Relaxed structures from a DFT study of an adatom of Au on free-standing monolayer GeS (puckered)

They can include metastable forms and reference structures, such as a clean host or a free molecule. Learned potentials proposed many of the starting structures, and made any amorphous part.

A slab (AuGe50S50, charge +2, net moment 1 μB), relaxed in r2SCAN+rVV10:
101
Lattice="17.6653 0 0 0 23.0312 0 0 0 19" pbc="T T F"
Ge 3.536 9.142 7.647
Ge 17.656 9.139 7.645
Ge 17.661 13.72 7.648
Ge 17.642 18.235 7.635
Ge 7.08 4.521 7.716
Ge 10.584 4.513 7.731
Ge 3.57 4.584 7.697
Ge 14.086 4.561 7.723
Ge 17.647 4.61 7.739
Ge 7.072 9.144 7.653
Ge 10.586 9.14 7.657
Ge 14.115 9.14 7.655
Ge 3.54 13.727 7.66
Ge 14.113 13.738 7.664
Ge 7.062 13.755 7.685
Ge 10.59 13.763 7.687
Ge 3.53 18.346 7.779
Ge 7.056 18.435 7.836
Ge 10.602 18.429 7.831
Ge 14.138 18.38 7.795
Ge -0.002 22.975 7.845
Ge 7.075 22.984 7.835
Ge 3.528 23.001 7.862
Ge 10.616 22.984 7.853
Ge 14.149 23.022 7.915
S 1.764 7.54 7.982
S 5.309 7.549 7.985
S 8.829 7.543 7.996
S 12.348 7.546 7.999
S 15.884 7.541 7.993
S 1.77 12.127 7.966
S 5.313 12.137 7.986
S 12.341 12.15 7.995
S 15.882 12.135 7.97
S 8.829 12.167 8.005
S 1.79 16.707 8.015
S 15.858 16.694 8.011
S 5.302 2.942 8.069
S 8.829 2.915 8.103
S 12.353 2.934 8.114
S 1.774 3.012 8.058
S 15.876 2.991 8.106
S 5.304 16.8 8.116
S 8.823 16.842 8.124
S 12.357 16.809 8.103
S 1.765 21.332 8.134
S 5.281 21.397 8.182
S 8.843 21.388 8.183
S 12.402 21.407 8.212
S 15.93 21.416 8.28
S 17.658 9.841 9.95
S 3.546 5.304 9.997
S 7.065 5.274 10.007
S 10.585 5.277 10.018
S 14.11 5.303 10.016
S 17.661 5.302 10.034
S 3.534 9.839 9.954
S 7.069 9.847 9.961
S 10.588 9.85 9.964
S 14.119 9.848 9.96
S 3.536 14.389 9.985
S 7.067 14.434 10.008
S 14.114 14.406 9.986
S 17.661 14.386 9.97
S 10.589 14.452 10.005
S 17.634 18.845 9.988
S 3.509 0.739 10.138
S 7.056 0.669 10.132
S 17.65 0.989 10.121
S 14.164 19.032 10.135
S 10.591 0.672 10.152
S 14.129 0.743 10.201
S 3.541 19.017 10.175
S 7.047 19.11 10.161
S 10.616 19.088 10.154
Ge 1.778 6.914 10.306
Ge 5.318 6.898 10.306
Ge 8.822 6.877 10.315
Ge 12.334 6.896 10.32
Ge 15.881 6.913 10.316
Ge 1.764 11.436 10.278
Ge 5.298 11.435 10.294
Ge 8.826 11.44 10.308
Ge 12.354 11.44 10.3
Ge 15.893 11.44 10.281
Ge 1.762 15.962 10.328
Ge 15.893 15.974 10.322
Ge 1.691 20.332 10.257
Ge 5.32 2.313 10.395
Ge 8.822 2.278 10.428
Ge 12.316 2.313 10.446
Ge 1.874 2.507 10.386
Ge 15.759 2.497 10.443
Ge 5.285 15.981 10.394
Ge 8.824 16.029 10.397
Ge 12.371 16.014 10.383
Ge 16.002 20.548 10.516
Ge 5.306 20.729 10.484
Ge 8.849 20.692 10.491
Ge 12.409 20.655 10.502
Au 0.575 22.103 11.365

A slab (AuGe50S50, charge +2, net moment 1 μB), relaxed in r2SCAN+rVV10:
101
Lattice="17.6653 0 0 0 23.0312 0 0 0 19" pbc="T T F"
Ge 0.004 9.136 7.628
Ge 3.544 9.137 7.637
Ge 7.074 9.137 7.638
Ge 10.588 9.141 7.634
Ge 14.125 9.139 7.63
Ge -0.001 13.723 7.643
Ge 0.018 18.236 7.648
Ge 7.076 4.504 7.72
Ge 10.581 4.512 7.706
Ge 0.013 4.602 7.731
Ge 3.573 4.553 7.714
Ge 14.091 4.576 7.69
Ge 3.547 13.74 7.658
Ge 14.12 13.729 7.656
Ge 7.071 13.765 7.68
Ge 10.599 13.758 7.68
Ge 14.131 18.347 7.794
Ge 3.522 18.381 7.807
Ge 7.059 18.43 7.843
Ge 10.585 22.979 7.845
Ge 10.605 18.436 7.85
Ge 3.511 23.016 7.923
Ge 7.045 22.978 7.862
Ge 14.132 22.995 7.873
Ge 17.662 22.97 7.853
S 1.776 7.538 7.976
S 5.312 7.543 7.98
S 8.831 7.539 7.976
S 12.351 7.546 7.968
S 15.897 7.537 7.966
S 1.778 12.136 7.959
S 12.348 12.138 7.975
S 15.89 12.128 7.955
S 5.319 12.151 7.982
S 8.832 12.168 7.993
S 1.802 16.694 8.018
S 15.871 16.707 8.024
S 5.306 2.927 8.11
S 8.832 2.908 8.099
S 12.36 2.935 8.067
S 1.784 2.985 8.104
S 15.886 3.005 8.058
S 5.303 16.81 8.111
S 8.838 16.842 8.133
S 12.357 16.801 8.127
S 15.895 21.326 8.148
S 5.259 21.402 8.226
S 8.818 21.383 8.198
S 12.38 21.392 8.197
S 1.73 21.411 8.293
S 0.002 9.838 9.933
S 3.542 9.845 9.942
S 7.073 9.846 9.945
S 10.591 9.843 9.943
S 14.126 9.836 9.938
S 0 5.303 10.024
S 3.551 5.304 10.004
S 7.075 5.278 10.004
S 10.595 5.275 9.994
S 14.114 5.305 9.986
S 0 14.379 9.969
S 3.546 14.399 9.984
S 7.071 14.445 10.002
S 10.593 14.426 10.006
S 14.124 14.382 9.985
S 0.027 18.839 10.003
S 10.604 0.671 10.14
S 14.152 0.739 10.147
S 0.011 0.989 10.126
S 3.496 19.028 10.149
S 3.532 0.743 10.208
S 7.069 0.673 10.158
S 14.119 19.014 10.191
S 7.045 19.084 10.168
S 10.613 19.106 10.177
Ge 1.78 6.914 10.3
Ge 5.326 6.897 10.302
Ge 8.838 6.878 10.297
Ge 12.341 6.9 10.29
Ge 15.883 6.915 10.291
Ge 1.768 11.436 10.268
Ge 5.307 11.436 10.286
Ge 8.834 11.435 10.294
Ge 12.362 11.43 10.281
Ge 15.896 11.432 10.266
Ge 1.768 15.966 10.327
Ge 15.898 15.954 10.334
Ge 15.971 20.328 10.272
Ge 5.344 2.316 10.445
Ge 8.838 2.282 10.427
Ge 12.341 2.315 10.396
Ge 1.902 2.498 10.444
Ge 15.787 2.507 10.389
Ge 5.29 16.005 10.387
Ge 8.836 16.019 10.402
Ge 12.375 15.972 10.401
Ge 1.657 20.544 10.529
Ge 5.252 20.651 10.517
Ge 8.811 20.689 10.506
Ge 12.354 20.725 10.501
Au 17.089 22.104 11.372

A slab (AuGe50S50, charge +1), relaxed in r2SCAN+rVV10:
101
Lattice="17.6653 0 0 0 23.0312 0 0 0 19" pbc="T T F"
Ge 7.077 4.518 7.738
Ge 10.578 4.524 7.721
Ge 0.016 4.609 7.742
Ge 3.58 4.563 7.728
Ge 14.085 4.586 7.7
Ge 0.006 9.135 7.652
Ge 3.548 9.14 7.662
Ge 7.076 9.145 7.661
Ge 10.585 9.147 7.656
Ge 14.124 9.139 7.653
Ge 0.001 13.723 7.666
Ge 3.551 13.743 7.68
Ge 14.119 13.73 7.675
Ge 7.07 13.774 7.7
Ge 10.597 13.764 7.698
Ge 0.02 18.236 7.651
Ge 14.129 18.342 7.788
Ge 3.524 18.382 7.803
Ge 7.058 18.433 7.832
Ge 10.601 18.435 7.836
Ge 7.046 22.991 7.849
Ge 10.583 22.989 7.833
Ge 17.662 22.975 7.849
Ge 3.513 23.026 7.915
Ge 14.133 22.998 7.862
S 15.885 3.009 8.045
S 1.777 7.531 7.983
S 5.313 7.536 7.983
S 8.832 7.532 7.979
S 12.351 7.54 7.971
S 15.898 7.529 7.972
S 1.778 12.133 7.963
S 5.32 12.147 7.983
S 12.349 12.136 7.975
S 15.891 12.125 7.959
S 8.832 12.166 7.99
S 1.8 16.692 8.008
S 15.872 16.704 8.013
S 5.307 2.924 8.1
S 8.832 2.905 8.086
S 12.359 2.933 8.055
S 1.786 2.985 8.096
S 5.3 16.805 8.092
S 8.837 16.834 8.109
S 12.359 16.794 8.105
S 15.897 21.326 8.133
S 5.257 21.402 8.188
S 8.819 21.381 8.156
S 12.381 21.391 8.164
S 1.728 21.413 8.272
S 0 5.291 10.034
S 3.552 5.293 10.018
S 7.076 5.267 10.022
S 10.596 5.264 10.009
S 14.113 5.294 9.996
S 0.002 9.831 9.954
S 3.542 9.838 9.965
S 7.075 9.84 9.968
S 10.592 9.838 9.965
S 14.127 9.829 9.958
S 0 14.383 9.988
S 3.546 14.402 10.003
S 7.071 14.448 10.02
S 10.595 14.431 10.022
S 14.124 14.386 10
S 0.028 18.845 10.002
S 7.07 0.66 10.149
S 10.605 0.659 10.128
S 14.152 0.734 10.132
S 0.011 0.994 10.116
S 3.498 19.035 10.141
S 3.531 0.734 10.2
S 14.116 19.014 10.182
S 7.045 19.087 10.155
S 10.613 19.108 10.16
Ge 1.782 6.909 10.301
Ge 5.33 6.899 10.302
Ge 8.838 6.881 10.296
Ge 12.339 6.898 10.288
Ge 15.882 6.909 10.291
Ge 1.771 11.436 10.271
Ge 5.31 11.441 10.287
Ge 8.834 11.445 10.293
Ge 12.36 11.433 10.28
Ge 15.896 11.43 10.268
Ge 1.772 15.975 10.32
Ge 15.898 15.961 10.326
Ge 15.965 20.324 10.254
Ge 5.349 2.313 10.43
Ge 8.837 2.28 10.409
Ge 12.335 2.312 10.378
Ge 1.911 2.498 10.429
Ge 15.782 2.511 10.368
Ge 5.293 16.022 10.375
Ge 8.835 16.039 10.386
Ge 12.371 15.985 10.386
Ge 1.667 20.554 10.509
Ge 5.258 20.669 10.479
Ge 8.811 20.704 10.464
Ge 12.348 20.734 10.465
Au 17.052 22.119 11.349

A slab (AuGe50S50, charge +1), relaxed in r2SCAN+rVV10:
101
Lattice="17.6653 0 0 0 23.0312 0 0 0 19" pbc="T T F"
Ge 17.662 22.82 7.617
Ge 7.083 9.125 7.744
Ge 10.582 9.125 7.745
Ge 3.582 9.178 7.717
Ge 14.081 9.178 7.719
Ge 17.663 9.208 7.737
Ge -0.001 13.742 7.655
Ge 3.546 13.746 7.666
Ge 14.118 13.747 7.667
Ge 7.078 13.752 7.676
Ge 10.586 13.752 7.676
Ge -0.001 18.33 7.674
Ge 3.552 18.344 7.694
Ge 14.112 18.346 7.695
Ge 7.069 18.38 7.727
Ge 10.595 18.381 7.728
Ge -0.001 4.544 7.822
Ge 3.526 22.972 7.819
Ge 14.138 22.976 7.822
Ge 7.062 0.018 7.874
Ge 10.603 0.018 7.873
Ge 3.533 4.589 7.891
Ge 7.068 4.563 7.864
Ge 10.6 4.563 7.866
Ge 14.132 4.591 7.897
S 1.772 12.137 7.979
S 5.313 12.144 7.989
S 8.832 12.136 7.995
S 12.35 12.144 7.99
S 15.891 12.137 7.98
S 1.777 16.738 7.971
S 5.32 16.749 7.999
S 12.343 16.75 8
S 15.886 16.738 7.972
S 8.832 16.778 8.016
S 1.804 21.297 8.012
S 15.859 21.296 8.012
S 5.307 7.532 8.088
S 8.832 7.51 8.104
S 12.357 7.532 8.093
S 1.785 7.598 8.062
S 15.878 7.597 8.065
S 5.301 21.417 8.136
S 12.363 21.417 8.134
S 1.757 2.95 8.199
S 5.275 2.968 8.196
S 8.833 2.955 8.19
S 12.392 2.969 8.199
S 15.911 2.958 8.212
S 8.832 21.448 8.15
S 17.662 0.411 9.949
S -0.001 9.892 10.028
S 3.547 9.895 10.011
S 7.07 9.869 10.029
S 10.593 9.87 10.031
S 14.116 9.895 10.013
S -0.001 14.436 9.958
S 3.538 14.438 9.971
S 7.073 14.442 9.984
S 10.591 14.443 9.985
S 14.126 14.439 9.972
S -0.001 18.99 9.995
S 3.54 19 10.019
S 14.123 19.002 10.02
S 17.662 5.573 10.077
S 7.068 19.047 10.051
S 10.596 19.049 10.052
S 3.515 0.611 10.193
S 14.155 0.613 10.19
S 7.045 0.682 10.197
S 10.62 0.68 10.197
S 3.519 5.335 10.167
S 7.062 5.27 10.16
S 10.601 5.27 10.162
S 14.143 5.336 10.174
Ge 1.779 11.51 10.297
Ge 5.322 11.5 10.306
Ge 8.831 11.485 10.312
Ge 12.341 11.501 10.307
Ge 15.885 11.511 10.298
Ge 1.768 16.038 10.279
Ge 5.305 16.039 10.301
Ge 8.832 16.047 10.317
Ge 12.358 16.04 10.302
Ge 15.896 16.039 10.279
Ge 1.766 20.577 10.329
Ge 15.897 20.579 10.329
Ge 1.665 2.009 10.365
Ge 16.004 2.033 10.39
Ge 5.331 6.92 10.416
Ge 8.832 6.89 10.428
Ge 12.331 6.921 10.421
Ge 1.878 7.089 10.387
Ge 15.783 7.09 10.391
Ge 5.288 20.606 10.413
Ge 8.832 20.645 10.423
Ge 12.376 20.61 10.413
Ge 5.287 2.292 10.496
Ge 8.835 2.287 10.5
Ge 12.384 2.285 10.499
Au 0.049 3.585 11.383

A slab (AuGe50S50, net moment 1 μB), relaxed in r2SCAN+rVV10:
101
Lattice="17.6653 0 0 0 23.0312 0 0 0 19" pbc="T T F"
Ge 0 9.166 7.529
Ge 3.541 9.168 7.529
Ge 7.074 9.176 7.528
Ge 10.592 9.176 7.529
Ge 14.125 9.168 7.53
Ge 7.07 13.768 7.544
Ge 10.596 13.768 7.545
Ge 7.078 4.53 7.581
Ge 10.588 4.53 7.582
Ge 0 4.608 7.573
Ge 3.579 4.586 7.559
Ge 14.086 4.587 7.561
Ge 0 13.769 7.559
Ge 3.534 13.771 7.552
Ge 14.132 13.771 7.553
Ge 0 18.358 7.635
Ge 7.065 18.374 7.617
Ge 10.6 18.373 7.618
Ge -0.001 22.928 7.624
Ge 3.543 18.369 7.659
Ge 14.122 18.369 7.661
Ge 3.503 22.97 7.715
Ge 7.047 22.965 7.673
Ge 10.619 22.965 7.674
Ge 14.161 22.969 7.717
S 1.77 7.558 7.836
S 5.309 7.565 7.835
S 8.833 7.564 7.837
S 12.356 7.566 7.837
S 15.896 7.558 7.837
S 8.833 12.149 7.828
S 1.768 12.157 7.84
S 5.299 12.16 7.835
S 12.367 12.16 7.836
S 15.898 12.157 7.842
S 5.305 2.943 7.918
S 8.833 2.921 7.924
S 12.361 2.943 7.92
S 1.788 3.009 7.885
S 15.877 3.009 7.886
S 5.315 16.741 7.874
S 12.35 16.741 7.876
S 1.768 16.752 7.905
S 8.833 16.768 7.894
S 15.897 16.752 7.906
S 5.269 21.369 8.01
S 8.833 21.371 7.965
S 12.395 21.369 8.012
S 1.736 21.375 8.097
S 15.928 21.374 8.099
S 0.001 9.853 9.83
S 3.536 9.856 9.83
S 7.068 9.864 9.831
S 10.597 9.864 9.831
S 14.129 9.856 9.831
S 0 0.929 9.87
S 0 5.295 9.869
S 3.549 5.301 9.854
S 7.072 5.281 9.865
S 10.593 5.282 9.866
S 14.117 5.301 9.856
S 0 14.422 9.869
S 3.54 14.435 9.862
S 7.072 14.427 9.852
S 10.593 14.426 9.853
S 14.125 14.435 9.863
S 7.071 19.036 9.934
S 10.593 19.036 9.935
S 3.52 0.714 9.987
S 7.063 0.654 9.965
S 10.602 0.655 9.966
S 14.145 0.714 9.989
S 3.579 18.941 9.98
S 14.086 18.94 9.982
S 0 18.964 9.974
Ge 1.778 6.907 10.146
Ge 5.32 6.904 10.146
Ge 8.833 6.893 10.147
Ge 12.346 6.905 10.147
Ge 15.889 6.907 10.147
Ge 1.769 11.461 10.139
Ge 5.301 11.467 10.136
Ge 8.833 11.474 10.133
Ge 12.364 11.467 10.137
Ge 15.897 11.461 10.14
Ge 5.321 2.291 10.238
Ge 8.832 2.264 10.239
Ge 12.344 2.291 10.24
Ge 1.849 2.445 10.207
Ge 15.816 2.445 10.208
Ge 1.769 16.025 10.197
Ge 5.309 16.043 10.173
Ge 8.832 16.028 10.185
Ge 12.356 16.042 10.174
Ge 15.897 16.025 10.198
Ge 5.282 20.6 10.294
Ge 8.832 20.642 10.256
Ge 12.382 20.599 10.296
Ge 1.722 20.566 10.378
Ge 15.942 20.565 10.379
Au -0.001 22.091 11.472

A slab (AuGe50S50, net moment 1 μB), relaxed in r2SCAN+rVV10:
101
Lattice="17.6653 0 0 0 23.0312 0 0 0 19" pbc="T T F"
Ge 3.523 9.161 7.512
Ge 7.056 9.168 7.51
Ge 10.574 9.168 7.511
Ge 14.108 9.16 7.512
Ge 17.648 9.159 7.512
Ge 3.517 13.772 7.54
Ge 7.054 13.768 7.53
Ge 10.581 13.765 7.53
Ge 14.116 13.768 7.539
Ge 17.648 13.768 7.548
Ge 7.058 4.517 7.578
Ge 10.569 4.518 7.577
Ge 3.559 4.572 7.559
Ge 14.069 4.575 7.559
Ge 17.649 4.594 7.574
Ge 7.051 18.369 7.62
Ge 10.586 18.374 7.626
Ge 17.648 22.923 7.649
Ge 3.528 18.368 7.667
Ge 14.108 18.371 7.675
Ge 17.649 18.36 7.651
Ge 3.484 22.96 7.735
Ge 7.028 22.955 7.688
Ge 10.6 22.956 7.687
Ge 14.145 22.965 7.735
S 1.753 7.551 7.822
S 5.292 7.559 7.821
S 8.815 7.556 7.821
S 12.338 7.558 7.82
S 15.879 7.55 7.822
S 8.817 12.147 7.808
S 1.751 12.156 7.823
S 5.282 12.159 7.816
S 12.351 12.155 7.816
S 15.881 12.153 7.823
S 5.285 2.931 7.925
S 8.814 2.909 7.927
S 12.343 2.933 7.922
S 1.77 2.995 7.896
S 15.86 2.998 7.893
S 5.3 16.736 7.87
S 12.337 16.742 7.878
S 1.75 16.75 7.908
S 8.82 16.765 7.893
S 15.881 16.753 7.914
S 5.251 21.36 8.029
S 8.814 21.363 7.981
S 12.38 21.364 8.026
S 1.717 21.369 8.127
S 15.911 21.37 8.118
S 17.649 9.85 9.812
S 3.52 9.853 9.811
S 7.051 9.861 9.811
S 10.58 9.86 9.812
S 14.112 9.851 9.812
S 7.057 14.418 9.841
S 10.579 14.416 9.841
S 17.644 0.926 9.895
S 3.531 5.299 9.85
S 7.054 5.28 9.858
S 10.575 5.281 9.858
S 14.098 5.301 9.85
S 17.648 5.294 9.866
S 3.524 14.426 9.852
S 14.109 14.422 9.852
S 17.649 14.411 9.861
S 7.056 19.021 9.941
S 10.578 19.028 9.946
S 7.046 0.649 9.979
S 3.503 0.708 10.006
S 10.584 0.651 9.977
S 14.125 0.715 10.005
S 3.562 18.923 9.989
S 14.068 18.934 9.999
S 17.647 18.954 9.993
Ge 1.76 6.907 10.134
Ge 5.302 6.903 10.134
Ge 8.814 6.893 10.134
Ge 12.326 6.905 10.133
Ge 15.87 6.908 10.135
Ge 1.751 11.457 10.121
Ge 5.285 11.465 10.117
Ge 8.816 11.47 10.113
Ge 12.347 11.462 10.118
Ge 15.88 11.456 10.121
Ge 5.304 2.286 10.248
Ge 8.814 2.26 10.245
Ge 12.323 2.292 10.245
Ge 1.833 2.439 10.222
Ge 15.796 2.447 10.219
Ge 1.752 16.015 10.195
Ge 5.294 16.035 10.167
Ge 8.818 16.017 10.18
Ge 12.341 16.029 10.172
Ge 15.881 16.01 10.2
Ge 5.265 20.58 10.311
Ge 8.813 20.63 10.27
Ge 12.362 20.595 10.309
Ge 1.705 20.557 10.409
Ge 15.924 20.554 10.394
Au 17.639 22.084 11.49

A slab (AuGe50S50, charge +1), relaxed in HSE06:
101
Lattice="17.7165 0 0 0 23.2662 0 0 0 19" pbc="T T F"
Ge 0.016 18.407 7.62
Ge 7.096 4.578 7.749
Ge 10.604 4.586 7.73
Ge 14.127 4.646 7.715
Ge 0.005 9.224 7.673
Ge 3.555 9.228 7.683
Ge 7.092 9.235 7.682
Ge 10.616 9.239 7.676
Ge 14.165 9.229 7.672
Ge 0 13.849 7.665
Ge 3.559 13.872 7.68
Ge 7.092 13.902 7.701
Ge 10.629 13.892 7.7
Ge 14.161 13.858 7.677
Ge 3.583 4.617 7.751
Ge 0.018 4.667 7.763
Ge 14.176 18.53 7.779
Ge 3.536 18.56 7.776
Ge 7.082 18.624 7.819
Ge 10.636 18.63 7.831
Ge 7.067 23.243 7.845
Ge 10.613 23.239 7.826
Ge 3.527 0.016 7.912
Ge 14.172 23.249 7.855
Ge 17.713 23.232 7.868
S 15.932 3.065 8.05
S 1.78 7.619 8.007
S 5.325 7.625 8.008
S 8.856 7.627 8
S 12.388 7.631 7.991
S 15.943 7.619 7.994
S 1.783 12.263 7.976
S 5.334 12.28 7.997
S 8.859 12.297 8.006
S 12.386 12.267 7.99
S 15.937 12.254 7.973
S 1.805 16.873 7.993
S 15.916 16.884 8.006
S 1.786 3.035 8.113
S 5.322 2.981 8.107
S 8.855 2.964 8.09
S 12.391 2.994 8.055
S 5.32 16.992 8.082
S 8.867 17.029 8.109
S 12.399 16.991 8.11
S 8.844 21.629 8.146
S 15.946 21.576 8.127
S 12.417 21.64 8.154
S 5.273 21.653 8.18
S 1.738 21.666 8.258
S 7.095 5.336 10.031
S 10.624 5.334 10.015
S 3.558 5.356 10.037
S 14.154 5.359 10.009
S 0.002 9.944 9.967
S 14.168 9.943 9.971
S 3.551 9.953 9.978
S 7.092 9.955 9.982
S 10.623 9.952 9.978
S 0.001 14.546 9.976
S 3.554 14.572 9.991
S 7.092 14.617 10.009
S 10.628 14.6 10.013
S 14.168 14.551 9.992
S 0.026 19.064 9.959
S 7.092 0.691 10.139
S 10.633 0.69 10.115
S 14.183 0.773 10.116
S 0 1.003 10.138
S 17.713 5.359 10.051
S 3.51 19.247 10.106
S 7.067 19.31 10.132
S 10.647 19.336 10.143
S 3.547 0.769 10.192
S 14.175 19.248 10.16
Ge 16.025 20.554 10.228
Ge 1.785 6.977 10.32
Ge 5.342 6.964 10.319
Ge 8.862 6.95 10.31
Ge 12.374 6.966 10.301
Ge 15.925 6.978 10.307
Ge 12.396 11.548 10.291
Ge 15.942 11.545 10.277
Ge 1.774 11.552 10.28
Ge 5.323 11.558 10.296
Ge 8.859 11.559 10.304
Ge 1.773 16.142 10.302
Ge 15.947 16.126 10.314
Ge 5.368 2.346 10.427
Ge 8.862 2.31 10.404
Ge 12.364 2.348 10.368
Ge 1.912 2.52 10.438
Ge 15.823 2.541 10.365
Ge 5.308 16.19 10.359
Ge 8.862 16.206 10.377
Ge 12.412 16.15 10.381
Ge 8.835 20.929 10.446
Ge 12.388 20.96 10.448
Ge 1.684 20.754 10.473
Ge 5.273 20.884 10.459
Au 17.09 22.349 11.38

A slab (AuGe50S50, charge +1), relaxed in HSE06:
101
Lattice="17.7165 0 0 0 23.2662 0 0 0 19" pbc="T T F"
Ge 3.545 13.876 7.603
Ge 7.093 13.885 7.607
Ge 10.619 13.881 7.612
Ge 14.155 13.875 7.613
Ge 17.705 13.87 7.604
Ge 3.548 18.526 7.634
Ge 14.151 18.541 7.638
Ge 17.709 18.516 7.621
Ge 17.693 23.078 7.631
Ge 7.106 9.224 7.701
Ge 10.614 9.216 7.72
Ge 3.581 9.282 7.687
Ge 14.128 9.254 7.723
Ge 17.693 9.303 7.735
Ge 7.081 18.56 7.658
Ge 10.618 18.57 7.66
Ge 7.075 0.032 7.848
Ge 10.628 0.026 7.837
Ge 7.098 4.623 7.848
Ge 3.534 23.2 7.792
Ge 14.173 23.23 7.793
Ge 3.54 4.634 7.873
Ge 10.642 4.626 7.868
Ge 17.711 4.616 7.885
Ge 14.181 4.664 7.932
S 1.767 12.267 7.932
S 5.322 12.278 7.928
S 8.854 12.274 7.937
S 12.386 12.272 7.945
S 15.93 12.267 7.944
S 1.773 16.919 7.912
S 5.324 16.932 7.93
S 12.376 16.945 7.938
S 15.927 16.927 7.916
S 8.851 16.961 7.946
S 5.319 7.636 8.047
S 1.778 7.704 8.042
S 15.905 21.542 7.992
S 1.794 21.552 8.001
S 1.764 2.964 8.147
S 8.855 7.606 8.083
S 12.388 7.624 8.098
S 15.925 7.675 8.106
S 5.311 21.658 8.111
S 8.843 21.695 8.111
S 12.39 21.658 8.083
S 5.294 3.026 8.183
S 8.866 3.015 8.178
S 12.435 3.038 8.211
S 15.97 3.051 8.283
S 3.542 14.597 9.899
S 7.086 14.605 9.906
S 10.618 14.609 9.909
S 14.159 14.607 9.905
S 17.708 14.599 9.895
S 17.709 19.19 9.94
S 17.684 0.448 9.977
S 3.555 10.024 9.971
S 7.085 10 9.976
S 10.615 10.002 9.992
S 14.152 10.021 9.998
S 17.713 10.025 10.012
S 3.541 19.195 9.958
S 7.082 19.242 9.98
S 14.156 19.214 9.958
S 10.618 19.259 9.977
S 14.201 0.63 10.129
S 3.528 5.434 10.13
S 7.077 5.354 10.133
S 3.533 0.632 10.18
S 7.063 0.718 10.167
S 10.643 0.691 10.157
Ge 1.683 1.941 10.249
S 10.618 5.356 10.157
S 14.161 5.432 10.207
S 17.711 5.659 10.152
Ge 5.335 11.634 10.245
Ge 1.768 16.197 10.212
Ge 5.313 16.2 10.226
Ge 8.851 16.21 10.239
Ge 12.386 16.21 10.232
Ge 15.935 16.204 10.215
Ge 1.785 11.646 10.25
Ge 8.848 11.619 10.253
Ge 12.369 11.632 10.262
Ge 15.925 11.645 10.263
Ge 1.763 20.766 10.298
Ge 12.402 20.827 10.349
Ge 15.937 20.781 10.29
Ge 5.346 7.014 10.368
Ge 8.848 6.977 10.405
Ge 12.342 7.014 10.426
Ge 1.887 7.202 10.363
Ge 15.799 7.182 10.436
Ge 5.298 20.788 10.37
Ge 8.848 20.843 10.367
Ge 16.029 2.138 10.498
Ge 5.321 2.342 10.475
Ge 8.874 2.309 10.476
Ge 12.437 2.265 10.488
Au 0.618 3.739 11.397

A slab (AuGe50S50, net moment 1 μB), relaxed in HSE06:
101
Lattice="17.7165 0 0 0 23.2662 0 0 0 19" pbc="T T F"
Ge 7.091 9.249 7.447
Ge 10.625 9.249 7.448
Ge 0 9.237 7.454
Ge 3.548 9.24 7.451
Ge 14.168 9.24 7.452
Ge 0 13.905 7.487
Ge 3.542 13.907 7.478
Ge 7.089 13.903 7.467
Ge 10.627 13.902 7.468
Ge 14.174 13.907 7.479
Ge 0 4.627 7.569
Ge 3.584 4.605 7.552
Ge 7.099 4.555 7.561
Ge 10.618 4.555 7.561
Ge 14.132 4.605 7.552
Ge 0 18.551 7.641
Ge 7.086 18.56 7.606
Ge 10.631 18.56 7.607
S 5.312 12.293 7.747
S 8.858 12.282 7.738
S 12.404 12.293 7.748
Ge 3.556 18.56 7.66
Ge 14.16 18.56 7.661
Ge 0 23.182 7.745
Ge 7.065 23.187 7.713
Ge 10.651 23.187 7.714
S 1.773 7.631 7.776
S 5.322 7.64 7.77
S 8.858 7.642 7.769
S 12.394 7.64 7.771
S 15.943 7.631 7.776
S 1.772 12.29 7.756
S 15.944 12.29 7.756
S 5.33 16.925 7.839
S 12.387 16.925 7.84
Ge 3.513 23.197 7.776
Ge 14.203 23.198 7.778
S 1.79 3.031 7.909
S 5.321 2.974 7.928
S 8.858 2.952 7.93
S 12.395 2.974 7.929
S 15.926 3.031 7.91
S 1.772 16.942 7.879
S 15.944 16.942 7.88
S 8.858 16.95 7.857
S 8.858 21.596 8.006
S 5.282 21.596 8.065
S 12.434 21.597 8.067
S 1.738 21.612 8.18
S 15.978 21.612 8.181
S 0 9.965 9.742
S 3.546 9.968 9.739
S 7.088 9.976 9.737
S 10.628 9.976 9.737
S 14.17 9.967 9.74
S 0 5.377 9.842
S 3.559 5.382 9.825
S 7.093 5.366 9.823
S 10.623 5.366 9.823
S 14.158 5.382 9.825
S 0 14.558 9.797
S 3.55 14.572 9.788
S 7.092 14.562 9.775
S 10.624 14.562 9.775
S 14.166 14.572 9.788
S 7.094 19.206 9.929
S 10.622 19.205 9.929
S 7.087 0.683 9.99
S 10.629 0.683 9.991
S 3.54 0.76 10.029
S 14.176 0.761 10.03
S 0 0.954 9.981
Ge 1.773 11.572 10.047
Ge 5.316 11.579 10.041
Ge 8.858 11.585 10.035
Ge 12.4 11.579 10.042
Ge 15.943 11.572 10.048
S 0 19.135 9.989
S 3.593 19.11 9.986
S 14.123 19.11 9.987
Ge 1.783 6.994 10.09
Ge 5.336 6.991 10.084
Ge 8.858 6.982 10.082
Ge 12.38 6.991 10.084
Ge 15.933 6.994 10.09
Ge 1.774 16.156 10.15
Ge 5.325 16.176 10.119
Ge 8.858 16.157 10.13
Ge 12.392 16.176 10.12
Ge 8.858 2.295 10.246
Ge 1.863 2.491 10.236
Ge 15.854 2.492 10.236
Ge 15.942 16.155 10.15
Ge 5.35 2.332 10.25
Ge 12.366 2.333 10.251
Ge 5.301 20.76 10.326
Ge 8.858 20.807 10.275
Ge 12.414 20.759 10.327
Ge 1.721 20.727 10.424
Ge 15.995 20.727 10.424
Au 0 22.278 11.553
